Relaxed structures: V3Ta on amorphous SiO2

The learned potential PET-MAD made the oxide and the electrode by melting and quenching. DFT then relaxed the atoms toward forces of 0.1 eV/Å.

A periodic stack of oxide and electrode (O68Si34Ta21V61), relaxed in r2SCAN:
184
Lattice="10.5 0 0 0 10.5 0 0 0 26.1424" pbc="T T T"
O 3.761 7.823 0.136
O 5.057 10.226 0.148
Si 5.412 1.314 0.157
Si 2.171 7.507 0.313
O 4.047 2.108 0.407
O 1.717 5.948 0.436
O 6.365 7.968 0.459
O 8.664 9.319 0.524
O 8.372 3.428 0.558
Si 4.95 8.729 0.764
Si 2.739 2.806 1.008
O 6.556 1.601 1.27
Si 7.744 8.222 1.275
O 8.692 6.884 1.416
O 1.713 8.427 1.559
Si 7.921 2.359 1.736
O 1.885 1.726 1.846
O 3.216 3.983 2.015
O 9.031 1.22 2.118
O 4.758 8.833 2.378
O 7.288 8.57 2.802
Si 8.975 6.291 2.874
O 7.603 3.137 3.13
O 10.043 5.017 3.087
Si 1.562 9.027 3.068
O 0.015 9.583 3.061
Si 9.72 0.473 3.411
Si 1.878 1.419 3.443
O 2.409 10.361 3.531
Si 3.609 3.833 3.578
O 7.587 5.937 3.638
Si 5.844 8.791 3.597
O 5.104 3.281 3.711
O 0.361 1.474 3.997
O 9.807 7.148 4.039
O 2.117 7.795 4.012
O 2.69 2.618 4.19
O 3.494 5.332 4.199
O 6.059 10.205 4.34
Si 6.552 3.145 4.375
O 8.657 0.18 4.576
Si 10.369 5.69 4.579
O 5.297 7.76 4.724
Si 2.619 6.514 4.88
Si 7.648 5.654 5.247
Si 7.223 0.333 5.294
O 6.794 1.89 5.34
O 1.27 5.689 5.306
O 6.697 4.378 5.43
O 9.231 5.103 5.622
O 7.459 6.88 6.213
O 3.33 7.038 6.266
Si 4.896 7.924 6.412
O 7.19 10.213 6.785
V 9.402 5.099 7.731
Ta 5.3 10.177 7.723
V 2.687 8.541 7.914
Ta 6.925 6.905 8.164
Ta 3.937 6.185 8.484
V 9.599 2.751 8.628
V 6.261 4.283 8.595
V 4.525 2.19 8.715
Ta 7.926 9.567 8.943
V 0.538 10.082 8.908
Ta 9.82 7.476 9.069
V 3.15 0.005 9.297
Ta 1.114 5.196 9.307
V 7.678 2.146 9.529
Ta 1.527 2.257 9.531
V 8.342 5.13 9.79
Ta 5.099 8.366 9.794
V 3.847 4.051 9.973
V 1.951 8.127 10.049
V 5.609 0.665 10.164
V 9.586 0.774 10.516
V 5.768 5.748 10.508
V 9.779 3.523 10.895
V 6.347 3.189 11.009
Ta 7.738 7.598 11.131
V 1.519 0.004 11.192
V 3.266 6.375 11.222
V 3.507 1.887 11.257
V 9.965 8.921 11.33
V 0.096 6.258 11.432
V 1.853 4.127 11.541
V 6.967 10.021 11.551
Ta 3.981 9.508 11.878
V 8.397 1.747 12.342
V 0.771 2.017 12.349
Ta 7.772 5.25 12.522
V 4.852 4.376 12.599
V 1.579 8.453 12.892
Ta 5.38 7.115 12.962
Ta 5.418 1.349 13.075
V 10.356 4.067 13.298
V 0.036 0.025 13.435
V 2.074 5.973 13.361
V 2.689 0.432 13.494
V 8.076 9.854 13.553
Ta 2.881 3.177 13.826
Ta 9.963 7.026 13.772
V 7.241 3.113 13.877
V 5.64 9.501 14.379
V 3.509 8.306 14.517
V 7.624 7.376 14.623
V 6.236 5.285 14.906
Ta 9.319 1.962 15.142
V 8.756 4.849 15.174
V 3.675 5.626 15.206
V 5.217 3.176 15.262
V 3.998 0.952 15.508
V 1.302 1.948 15.459
V 0.988 4.688 15.511
V 6.802 0.874 15.55
V 1.501 7.321 15.576
Ta 9.724 9.523 15.656
V 1.954 9.861 15.754
V 5.491 7.413 15.883
V 3.26 3.357 16.542
V 9.853 6.781 16.576
V 7.293 3.396 16.664
V 7.431 8.842 16.857
V 5.004 9.716 16.965
V 7.507 6.167 17.067
V 3.463 7.597 17.284
V 0.225 0.94 17.521
V 5.487 1.924 17.466
Ta 9.733 3.796 17.45
Ta 5.027 5.127 17.523
V 2.085 5.696 17.459
V 2.501 0.815 17.669
Ta 8.206 0.961 17.703
V 0.919 8.735 17.739
Ta 1.703 3.191 18.331
V 9.56 8.894 18.305
V 5.685 7.701 18.548
O 3.149 0.192 19.568
Si 4.296 9.419 19.915
O 7.708 0.727 20.257
O 4.566 4.793 20.26
O 2.789 2.674 20.406
O 5.702 7.166 20.401
O 9.659 9.239 20.405
O 5.482 2.482 20.653
O 5.422 10.409 20.663
Si 2.602 1.078 20.826
Si 4.187 3.397 20.994
Si 6.307 1.167 21.058
Si 8.338 9.981 21.126
O 1.112 0.601 21.179
Si 5.167 5.972 21.284
O 3.58 8.94 21.4
Si 0.131 9.92 21.613
O 7.311 8.943 21.775
O 3.52 0.897 22.157
O 9.321 0.128 22.276
O 6.309 5.242 22.272
O 3.884 6.217 22.308
O 3.824 3.652 22.548
O 6.881 1.342 22.572
O 0.736 8.786 22.572
Si 3.828 9.867 22.725
Si 6.668 8.733 23.267
Si 3.631 5.036 23.412
O 5.312 9.653 23.376
O 6.168 7.285 23.686
Si 6.305 5.691 23.868
O 2.7 9.746 23.907
O 8.254 3.128 24.03
Si 7.35 1.788 24.066
O 2.172 5.108 24.104
Si 1.22 9.107 24.105
O 7.959 8.954 24.215
O 4.883 5.126 24.471
O 10.491 9.931 24.794
O 5.955 1.878 24.88
O 7.549 5.349 24.866
O 8.288 0.833 24.971
O 1.414 7.846 25.061
Si 8.627 4.16 25.244
O 10.17 4.72 25.186
Si 8.901 9.869 25.153
Si 1.288 4.827 25.459
O 1.785 3.392 26.001

A periodic stack of oxide and electrode (O68Si34Ta21V61), relaxed in r2SCAN:
184
Lattice="10.5 0 0 0 10.5 0 0 0 27.1074" pbc="T T T"
O 1.222 6.159 0.082
O 2.705 4.007 0.542
O 5.431 9.225 0.735
Si 6.829 8.437 0.758
O 10.049 8.005 1.06
O 7.973 9.531 1.065
Si 4.411 10.382 1.201
Si 0.484 6.731 1.404
Si 9.348 9.241 1.848
O 3.134 9.537 1.782
O 10.207 0.107 1.866
O 1.751 1.828 1.92
O 6.722 7.288 1.933
Si 2.513 3.284 1.994
O 10.101 5.54 2.096
O 5.137 0.916 2.234
O 1.586 7.362 2.422
Si 0.343 1.384 2.62
O 9.963 2.769 2.62
O 4.157 7.181 2.562
Si 2.909 8.219 2.694
O 3.892 3.068 2.783
O 1.609 4.224 2.957
Si 10.491 4.269 3.051
Si 5.634 7.529 3.096
O 8.94 8.769 3.339
Si 4.735 1.88 3.491
O 5.729 9.116 3.615
O 0.559 0.85 4.162
O 2.852 8.803 4.203
O 5.805 2.657 4.426
O 3.891 0.868 4.465
O 10.018 4.523 4.555
O 5.903 7.011 4.65
Si 8.922 8.368 4.894
O 8.874 6.782 5.091
Si 3.449 9.982 5.121
Si 6.029 8.594 5.161
O 7.557 4.409 5.423
Si 0.524 0.011 5.538
O 10.285 9.048 5.47
Si 8.956 5.218 5.558
O 7.54 8.972 5.604
Si 6.424 3.284 5.827
O 4.723 9.253 5.976
O 2.119 10.343 6.024
O 7.059 1.988 6.592
O 10.304 0.681 6.788
O 5.376 4.041 6.863
O 9.592 5.248 7.054
V 4.072 5.484 8.023
Si 7.802 2.189 8.141
V 4.307 9.13 8.072
V 2.503 10.492 8.102
V 9.79 6.846 8.303
V 9.956 9.721 8.262
V 10.427 1.838 8.354
V 4.292 3.4 8.624
V 9.115 4.202 8.686
V 6.534 4.454 8.655
V 1.281 4.181 8.816
Ta 7.285 8.854 8.915
Ta 5.289 0.968 8.974
V 4.942 7.351 9.35
Ta 1.848 7.877 9.396
V 2.399 2.081 9.585
V 7.975 6.453 9.578
V 0.726 0.069 10.016
Ta 8.434 0.603 10.146
V 2.815 5.38 10.107
V 3.312 10.047 10.349
V 6.722 2.64 10.42
V 0.032 5.582 10.41
Ta 9.694 8.347 10.632
Ta 5.233 4.937 10.807
V 5.729 9.744 10.818
Ta 10.294 2.692 10.881
V 6.679 7.28 11.249
V 4.326 2.046 11.323
Ta 7.995 4.599 11.439
Ta 3.895 7.507 11.729
V 2.084 3.827 11.789
V 1.952 1.13 11.95
V 1.536 9.019 12.002
V 7.839 9.339 12.246
V 1.238 6.586 12.28
V 9.93 0.271 12.528
V 8.929 6.789 12.643
V 3.842 10.138 12.753
Ta 6.252 0.951 12.941
V 10.279 4.624 12.899
V 8.609 2.391 13.118
V 3.915 5 13.095
V 5.998 3.438 13.248
V 6.09 6.003 13.288
V 0.684 2.372 13.563
V 5.838 8.594 13.577
V 10.098 8.692 13.798
Ta 3.519 2.176 13.985
V 8.108 4.899 14.212
Ta 2.636 7.71 14.238
Ta 1.6 0.006 14.465
Ta 1.916 4.674 14.577
V 7.612 10.249 14.79
V 4.375 9.713 15.031
V 7.566 7.257 15.119
V 10.014 3.682 15.27
Ta 10.315 6.51 15.261
V 9.783 0.987 15.365
V 7.765 2.688 15.49
V 4.798 6.839 15.546
V 6.043 4.646 15.59
Ta 5.579 1.536 15.913
V 1.511 2.289 16.212
V 9.306 9.113 16.223
V 3.775 3.711 16.358
V 1.343 8.797 16.397
V 2.39 6.238 16.705
V 8.545 5.098 16.825
Ta 6.275 9.117 16.774
Ta 3.22 0.397 16.946
V 0.934 4.615 17.244
V 7.845 0.744 17.251
V 0.481 0.316 17.491
Ta 3.815 8.169 17.538
V 6.305 6.371 17.57
V 8.444 7.532 17.568
Ta 9.575 2.722 17.763
V 0.489 7.241 17.833
Ta 6.533 3.3 17.898
V 4.468 5.325 17.874
V 3.923 2.411 18.339
V 5.535 0.646 18.698
O 0.074 3.325 19.671
O 2.602 2.637 20.292
O 5.797 10.322 20.358
O 0.603 0.777 20.741
Si 1.072 2.339 20.675
Si 4.268 2.446 20.722
O 6.079 5.737 20.784
O 0.194 8.489 20.817
Si 10.188 4.321 21.01
O 8.585 4.391 21.137
O 0.275 5.828 21.216
O 8.44 6.968 21.374
Si 7.559 5.612 21.515
Si 10.039 7.223 21.637
Si 0.391 9.92 21.643
O 4.721 3.656 21.733
Si 5.201 0.015 21.821
O 4.125 1.233 21.827
O 0.565 3.285 21.933
Si 5.343 5.058 22.144
O 4.339 9.248 22.419
O 9.482 9.99 22.485
O 1.689 9.764 22.59
O 6.384 0.415 22.894
O 6.816 5.134 22.922
O 4.191 5.779 22.996
O 10.129 7.631 23.231
Si 3.017 9.248 23.366
Si 9.203 8.91 23.705
O 2.778 7.744 23.928
O 7.724 8.262 23.924
O 10.466 1.833 24.096
Si 3.844 6.599 24.345
Si 6.399 0.702 24.482
O 3.282 10.168 24.661
O 5.244 7.31 24.777
O 7.865 1.296 24.928
O 5.107 1.604 24.922
Si 6.54 8.233 25.048
O 9.602 9.825 25.003
Si 9.455 0.965 25.099
O 6.146 9.789 25.244
O 2.417 1.987 25.326
Si 0.861 2.414 25.375
Si 3.686 0.997 25.473
O 3.172 5.63 25.491
O 0.971 4.016 25.661
O 10.297 1.601 26.397
Si 2.047 4.954 26.474
O 7.129 7.708 26.464
O 3.877 0.71 27.046

A periodic stack of oxide and electrode (O68Si34Ta21V61), relaxed in r2SCAN:
184
Lattice="10.5 0 0 0 10.5 0 0 0 27.4297" pbc="T T T"
Si 2.996 5.311 0.034
O 0.673 1.953 0.334
Si 1.646 9.451 0.34
O 1.426 5.444 0.479
Si 0.38 6.697 0.581
O 1.261 8.005 0.892
O 3.889 4.522 1.15
O 6.342 8.402 1.188
Si 4.071 2.9 1.265
O 1.814 10.464 1.582
Si 1.375 1.518 1.75
O 9.77 6.651 1.751
O 2.702 2.395 1.959
O 5.322 2.35 2.116
O 7.039 0.272 2.321
Si 6.802 9.157 2.544
O 0.326 1.718 2.967
O 8.226 8.478 3.039
Si 6.329 1.537 3.091
Si 9.367 7.299 3.19
O 5.459 9.026 3.488
O 7.342 2.65 3.705
O 8.68 6.092 4.02
O 0.283 7.657 3.978
O 3.197 0.368 4.209
O 10.366 4.014 4.211
O 5.649 0.853 4.395
Si 0.108 2.421 4.413
Si 4.638 10.069 4.457
O 2.384 5.964 4.805
Si 9.486 5.121 5.025
O 9.261 1.904 5.227
Si 7.839 2.761 5.248
Si 1.14 6.947 5.219
O 1.463 2.166 5.262
Si 2.688 1.158 5.567
O 4.414 4.123 5.615
O 8.332 4.256 5.799
O 4.256 9.253 5.79
O 10.47 6.023 5.931
Si 3.4 5.357 5.989
O 6.606 2.56 6.287
O 1.756 8.028 6.271
O 3.946 1.776 6.366
O 4.344 6.58 6.452
O 2.087 0.025 6.597
Si 4.983 3.03 6.771
Si 2.991 9.052 6.867
O 2.373 4.828 7.141
V 7.798 3.753 8.023
V 4.859 7.082 8.11
V 1.213 0.192 8.521
V 9.361 2.842 8.518
V 2.07 5.045 8.914
V 9.305 9.873 8.895
Ta 1.577 8.062 9.006
V 5.261 3.895 9.233
Ta 6.64 8.81 9.163
V 3.916 9.122 9.239
V 4.304 1.585 9.403
V 6.773 5.917 9.378
Ta 7.088 1.267 9.454
V 1.754 2.616 9.458
V 9.6 5.471 9.51
V 9.359 7.564 9.566
V 3.78 6.311 10.055
V 2.308 0.365 10.452
Ta 9.866 1.312 10.641
Ta 7.949 3.714 10.797
V 0.347 3.886 10.888
V 0.387 9.307 11.024
V 8.189 9.531 11.006
V 3.136 3.931 11.063
Ta 1.079 6.453 11.241
V 5.415 10.342 11.169
V 5.488 7.739 11.284
V 5.51 2.555 11.404
V 2.951 8.557 11.408
V 5.583 5.121 11.553
Ta 7.865 6.653 11.703
V 7.478 1.303 12.249
Ta 3.564 1.182 12.497
V 1.303 2.257 12.528
V 3.608 6.349 12.644
V 9.681 5.218 12.85
V 9.855 7.995 12.857
V 9.541 2.85 13.061
V 7.004 9.129 13.097
Ta 9.403 0.073 13.292
V 7.04 3.894 13.332
V 1.664 4.686 13.331
V 4.402 8.87 13.309
V 1.501 10.282 13.263
Ta 4.286 3.927 13.566
V 1.803 7.841 13.685
V 6.111 6.537 13.826
V 5.595 1.02 14.032
V 7.702 2.293 14.836
V 8.238 7.845 14.769
V 0.323 6.413 14.928
V 0.264 3.683 15.067
Ta 2.981 2.164 15.203
V 8.463 5.228 15.227
V 5.857 8.968 15.335
V 0.039 9.22 15.295
Ta 3.161 9.919 15.324
V 0.344 1.166 15.409
Ta 3.983 6.958 15.401
V 7.828 0.172 15.599
Ta 5.816 3.935 16.016
Ta 2.613 4.758 16.122
V 5.317 0.853 16.534
V 6.447 6.735 16.491
V 8.966 2.887 16.738
Ta 1.535 7.945 16.824
V 9.255 7.561 16.932
V 0.1 5.184 17.132
V 1.207 2.602 17.261
Ta 9.608 0.281 17.579
Ta 4.415 8.737 17.592
V 2.819 0.484 17.681
Ta 7.14 9.36 17.717
V 3.91 2.632 17.765
Ta 7.974 5.244 17.818
V 4.662 5.353 17.836
V 7.07 1.791 17.949
V 2.741 6.575 18.364
V 9.902 3.308 18.737
V 10.474 6.801 18.828
V 5.232 0.44 19.016
Ta 2.012 4.411 18.957
O 6.421 1.973 19.84
Si 9.667 0.717 20.136
O 10.213 2.385 20.615
O 0.293 10.223 20.913
O 0.466 7.366 21.012
O 5.759 0.006 21.234
O 8.379 0.747 21.235
Si 6.866 1.286 21.229
O 1.052 4.613 21.283
Si 0.278 8.884 21.781
Si 0.22 3.248 21.863
Si 1.082 6.138 21.959
O 2.576 6.575 22.411
O 9.321 8.743 22.426
O 4.169 8.699 22.464
O 6.581 2.1 22.627
Si 5.398 9.717 22.638
O 1.221 2.407 22.817
O 9.513 3.819 22.802
O 1.518 8.897 22.844
Si 2.863 8.021 23.137
O 6.746 8.947 23.096
O 0.148 6.072 23.289
Si 8.283 8.949 23.618
O 4.984 0.378 23.707
Si 5.827 1.748 24.029
Si 9.974 4.791 24.041
Si 1.203 2.508 24.444
O 8.585 10.322 24.414
O 4.962 2.997 24.59
O 8.507 7.718 24.61
O 3.104 7.826 24.719
O 0.648 3.993 24.827
O 8.795 5.22 25.047
O 0.228 1.434 25.106
O 2.632 2.179 25.064
O 6.766 1.415 25.297
Si 3.816 3.029 25.74
Si 7.879 0.369 25.772
Si 8.707 6.672 25.795
O 3.24 4.504 26.066
O 5.302 8.282 26.104
Si 3.718 8.054 26.201
Si 10.451 1.033 26.641
O 10.099 6.853 26.598
O 7.41 9.584 26.601
O 8.858 1.154 26.781
O 7.448 6.888 26.787
O 0.44 10.002 26.837
O 3.004 9.331 26.894
Si 6.614 8.267 27.042
O 4.245 2.357 27.158
O 3.534 6.79 27.177

A periodic stack of oxide and electrode (O68Si34Ta21V61), relaxed in r2SCAN:
184
Lattice="10.5 0 0 0 10.5 0 0 0 26.3362" pbc="T T T"
Si 7.298 3.841 0.284
O 3.453 8.743 0.318
O 6.037 4.85 0.369
O 0.064 2.668 0.727
Si 4.562 5.344 0.82
O 6.915 2.445 1.036
O 2.593 2.053 1.059
O 8.576 4.424 1.079
O 8.955 9.638 1.264
O 0.535 5.2 1.36
Si 10.033 3.95 1.569
O 4.523 6.721 1.679
Si 3.421 7.914 1.73
O 3.883 4.222 1.765
O 1.937 7.325 1.914
Si 3.461 2.74 2.221
O 9.817 7.367 2.288
O 4.775 1.828 2.428
Si 0.669 6.475 2.354
Si 6.331 2.236 2.528
Si 9.278 8.848 2.646
O 3.7 8.89 2.956
O 10.023 3.636 3.176
O 7.118 1.114 3.394
O 6.467 3.624 3.402
O 7.87 8.862 3.465
O 2.592 2.833 3.574
O 10.396 9.505 3.61
O 7.213 6.369 3.765
O 0.811 5.846 3.856
Si 0.004 4.565 4.433
Si 7.013 7.876 4.381
Si 4.043 8.994 4.531
O 0.813 1.174 4.596
O 5.539 8.358 4.692
O 4.077 0.083 4.805
Si 1.833 2.361 4.914
Si 7.522 1.06 4.975
Si 6.396 3.497 5.025
Si 10.411 10.393 4.982
O 8.871 0.306 5.224
O 9.191 5.081 5.217
Si 7.784 5.827 5.208
O 5.074 2.671 5.358
O 0.952 3.672 5.44
O 7.669 2.6 5.524
O 2.953 8.276 5.473
O 6.569 4.908 5.782
O 7.787 7.367 5.828
O 6.313 0.452 5.882
Si 4.579 1.197 5.856
O 2.909 1.906 6.035
O 0.341 9.716 6.362
Si 2.721 8.125 7.166
O 4.564 0.87 7.485
V 2.721 1.667 8.039
V 1.102 3.926 7.953
V 8.563 7.406 7.955
V 10.021 8.56 7.968
V 1.227 10.434 8.032
Ta 6.59 0.029 8.06
V 7.335 2.872 8.292
V 1.201 5.896 8.599
V 4.061 9.674 8.661
V 6.22 4.835 8.756
Ta 3.89 6.665 8.861
V 5.156 1.964 9.221
Ta 9.186 4.425 9.273
V 5.958 8.095 9.277
V 1.798 8.513 9.427
V 0.613 2.224 9.505
V 8.088 1.368 9.792
V 8.094 9.111 9.796
Ta 3.148 3.733 9.903
V 10.273 6.953 10.135
V 10.335 10.344 10.13
V 7.537 6.382 10.235
Ta 2.79 0.553 10.429
V 5.811 0.096 10.708
V 0.842 4.406 10.871
V 2.326 6.562 10.96
Ta 6.845 3.657 11.053
Ta 4.978 5.803 11.223
V 3.933 8.543 11.172
V 9.44 2.558 11.572
V 6.416 8.235 11.748
V 9.18 5.152 11.854
Ta 1.165 9.198 12.043
V 1.456 1.963 12.064
Ta 4.344 2.255 12.11
Ta 9.026 7.815 12.145
Ta 8.518 10.412 12.295
Ta 2.812 4.706 12.94
V 7.042 6.019 12.934
V 0.784 6.393 12.885
V 6.899 1.821 13.075
V 5.751 10.091 13.151
V 3.348 10.335 13.213
V 0.267 3.758 13.544
V 5.017 7.334 13.643
V 8.098 3.814 13.694
V 2.641 7.787 13.692
Ta 5.307 4.172 14.02
V 2.483 2.351 14.231
V 10.03 8.959 14.254
Ta 9.573 1.486 14.38
V 7.382 8.243 14.356
Ta 9.364 6.121 14.493
V 4.956 1.38 14.715
V 1.619 10.272 14.871
V 7.417 0.077 15.216
V 4.902 9.323 15.423
V 1.325 4.853 15.563
Ta 3.794 6.213 15.604
V 7.169 5.59 15.722
V 0.863 7.413 15.751
Ta 6.883 2.757 15.914
V 9.378 3.794 15.887
V 3.31 0.629 16.348
Ta 0.978 2.18 16.346
V 10.218 9.999 16.416
Ta 3.761 3.334 16.482
V 8.713 7.898 16.535
V 5.891 7.527 16.699
V 2.626 8.509 16.772
V 5.66 0.887 17.254
V 9.782 5.853 17.282
Ta 8.871 1.429 17.39
V 7.141 9.482 17.411
V 5.548 4.95 17.514
V 2.092 5.795 17.577
V 1.695 0.023 17.841
V 4.475 9.326 17.939
V 7.958 3.975 18.072
V 10.428 3.813 18.172
V 7.13 6.49 18.249
Ta 0.233 8.143 18.244
O 3.52 4.32 18.377
Si 3.431 3.806 19.913
Si 6.245 4.656 20.061
O 7.634 3.55 20.229
O 2.463 2.471 20.264
O 10.351 3.48 20.477
O 4.916 3.738 20.533
O 2.291 4.776 20.683
O 9.058 1.242 20.924
Si 8.881 2.876 21.022
O 10.325 9.226 20.954
Si 1.4 3.447 21.068
O 6.343 5.678 21.387
O 8.465 7.168 21.364
Si 9.721 0.068 21.805
Si 9.489 8.223 22.002
Si 7.292 6.54 22.338
O 1.259 3.124 22.635
O 8.642 3.174 22.594
O 8.731 9.556 22.648
O 0.263 0.659 22.897
O 10.359 7.418 23.105
O 6.698 7.821 23.144
O 2.218 5.287 23.549
O 7.939 5.589 23.466
Si 1.202 4.089 23.927
Si 8.61 4.185 23.858
O 10.158 4.458 24.246
O 3.321 7.574 24.213
Si 0.487 0.19 24.446
O 4.982 9.575 24.378
Si 6.34 8.62 24.504
O 1.107 9.207 24.47
Si 0.303 7.811 24.628
Si 2.641 6.233 24.777
O 7.761 3.561 25.088
O 9.604 0.212 25.279
O 1.482 1.104 25.281
O 1.822 3.553 25.31
Si 4.197 8.437 25.258
O 7.393 9.472 25.347
O 1.205 6.716 25.375
O 5.591 7.579 25.535
O 9.52 8.058 25.567
O 3.604 5.556 25.865
Si 8.853 9.477 25.996
Si 1.467 2.34 26.304

A periodic stack of oxide and electrode (O68Si34Ta21V61), relaxed in r2SCAN:
184
Lattice="10.5 0 0 0 10.5 0 0 0 27.3011" pbc="T T T"
O 1.473 1.693 0.23
Si 0.795 5.998 0.187
Si 0.51 3.016 0.372
O 4.712 7.917 0.681
O 0.972 4.497 0.798
O 7.256 9.665 0.83
O 1.016 9.647 0.88
Si 5.627 5.019 1.323
O 0.484 7.087 1.353
O 9.873 2.661 1.498
O 6.864 6.141 1.504
O 4.226 5.679 1.812
Si 1.184 8.426 1.959
Si 4.15 7.308 2.059
O 2.699 7.964 2.301
Si 7.655 9.85 2.386
O 9.171 10.426 2.424
O 6.325 4.049 2.479
O 8.987 4.875 2.649
Si 7.438 5.242 2.756
Si 9.733 3.467 2.889
O 6.662 0.414 3.107
O 7.526 8.515 3.326
O 5.061 7.65 3.361
O 0.531 8.961 3.364
O 0.716 3.67 3.512
O 0.992 1.043 3.576
Si 10.297 10.397 3.604
O 8.867 2.64 3.976
O 7.125 6.026 4.135
Si 6.482 7.567 4.146
O 4.794 1.835 4.259
Si 1.235 2.439 4.424
Si 6.017 0.819 4.511
O 9.398 0.201 4.959
O 2.646 2.919 5.011
O 7.136 1.686 5.441
Si 9.044 1.768 5.356
O 5.39 10.125 5.404
Si 4.03 2.357 5.588
O 0.228 2.229 5.68
O 6.394 7.633 5.754
O 5.14 3.314 6.328
V 6.864 5.808 6.598
O 3.736 1.18 6.674
Si 6.795 2.868 6.8
Si 4.408 10.065 6.839
O 8.767 2.385 6.907
V 9.33 6.404 7.436
V 6.298 8.287 7.623
V 0.201 2.696 7.66
O 6.556 1.684 8.006
V 8.646 4.35 7.967
V 5.358 4.501 8.12
V 0.737 7.629 8.197
V 0.897 4.649 8.518
V 4.471 6.621 8.576
V 0.701 10.455 8.714
V 6.126 10.441 8.765
V 3.429 1.506 8.88
Ta 8.566 1.466 8.942
V 7.138 6.388 8.855
Ta 3.36 8.993 8.907
Ta 8.685 8.849 9.196
V 3.382 3.914 9.646
V 1.283 2.155 9.765
V 5.843 2.485 9.94
V 2.283 6.266 9.909
Ta 9.777 6.177 10.09
V 9.792 3.305 10.306
V 7.521 4.301 10.328
V 0.861 8.48 10.275
Ta 5.831 8.346 10.387
V 5.117 5.488 10.636
V 2.317 0.154 10.842
V 10.058 0.229 10.819
V 4.654 0.205 10.857
V 7.343 10.487 10.962
V 7.362 6.61 11.443
V 3.291 7.826 11.387
Ta 1.17 4.338 11.532
V 8.133 2.236 11.713
V 3.65 2.629 11.694
Ta 9.131 8.326 12.136
V 1.041 6.848 12.302
V 0.717 1.729 12.359
V 5.811 1.366 12.669
Ta 6.38 4.255 12.788
Ta 9.143 5.287 12.841
V 5.281 7.061 12.835
Ta 1.236 9.494 12.831
Ta 3.42 5.105 12.869
V 4.154 9.457 13.049
V 6.665 9.369 13.145
V 8.967 0.244 13.159
V 3.076 1.017 13.537
V 9.489 2.855 13.675
V 1.878 3.168 13.966
V 7.465 6.871 14.245
V 0.813 5.625 14.415
Ta 2.961 7.39 14.398
V 7.248 1.537 14.49
V 0.017 8.174 14.611
Ta 4.756 2.974 14.73
V 5.165 5.66 14.996
Ta 0.367 0.795 15.054
V 5.087 0.324 15.164
V 5.459 8.283 15.262
V 8.381 9.313 15.261
Ta 7.587 4.258 15.385
V 2.603 9.836 15.45
V 2.76 4.875 15.834
Ta 0.084 3.705 15.964
V 2.579 2.019 16.102
Ta 9.379 6.567 16.285
V 8.696 1.553 16.385
V 1.541 7.745 16.625
V 6.696 6.706 16.693
V 6.729 10.02 16.783
V 6.529 2.058 16.915
V 3.885 6.612 17.018
V 10.109 9.52 16.957
Ta 5.179 4.189 17.225
V 3.995 8.863 17.154
V 4.308 1.2 17.395
V 0.693 5.41 17.843
Ta 1.88 10.412 17.834
V 2.5 3.414 17.902
Ta 0.226 2.005 17.994
Ta 8.594 4.173 18.014
O 7.479 4.622 19.615
Si 10.446 4.057 19.961
O 0.899 5.529 20.099
O 0.869 2.633 20.32
Si 7.885 4.629 21.181
O 9.416 4.027 21.265
O 1.944 0.279 21.372
O 1.967 7.923 21.417
Si 1.408 6.343 21.467
Si 1.04 1.658 21.643
O 9.085 8.531 21.719
O 7.992 6.133 21.808
O 10.053 0.937 21.863
O 2.508 5.28 22.046
O 6.815 3.773 22.068
Si 1.853 9.364 22.239
O 0.096 6.42 22.392
Si 9.541 9.955 22.423
Si 9.114 7.071 22.495
O 1.76 2.721 22.731
O 4.302 3.448 22.965
Si 2.774 4.021 23.06
O 0.441 9.424 23.076
O 8.176 10.255 23.222
Si 5.895 3.224 23.28
O 2.916 9.551 23.452
O 6.267 1.642 23.574
O 8.854 7.126 24.1
Si 7.542 0.856 24.201
O 8.749 1.915 24.485
O 2.588 4.799 24.521
O 6.249 4.012 24.642
O 2.01 7.531 24.702
Si 2.44 9.108 24.947
Si 2.783 6.215 25.314
O 4.346 6.633 25.534
O 7.285 0.125 25.64
Si 8.846 6.803 25.685
O 1.366 10.121 25.653
O 3.709 9.151 25.94
Si 9.096 2.168 26.037
O 7.727 5.665 26.007
O 6.223 8.361 25.976
Si 6.901 4.273 26.083
O 10.333 3.194 26.206
O 10.21 6.172 26.306
Si 4.735 7.981 26.373
O 8.681 8.273 26.395
O 7.789 2.99 26.603
Si 7.411 9.276 26.56
O 9.71 0.762 26.715
O 2.256 6.193 26.843
Si 0.773 0.273 27.027
O 5.659 4.417 27.143
